Relaxed crystal structures

VFeB (P-62m), relaxed in r2SCAN:
{"group": "P-62m", "cell": {"a": 5.754, "c": 2.974}, "sites": [["V", "3f", 0.4106, 0, 0], ["Fe", "3g", 0.7496, 0, 0.5], ["B", "1a", 0, 0, 0], ["B", "2d", "1/3", "2/3", 0.5]]}

TaFeGe (P-62m), relaxed in r2SCAN:
{"group": "P-62m", "cell": {"a": 6.506, "c": 3.532}, "sites": [["Ta", "3f", 0.4095, 0, 0], ["Fe", "3g", 0.7453, 0, 0.5], ["Ge", "1a", 0, 0, 0], ["Ge", "2d", "1/3", "2/3", 0.5]]}
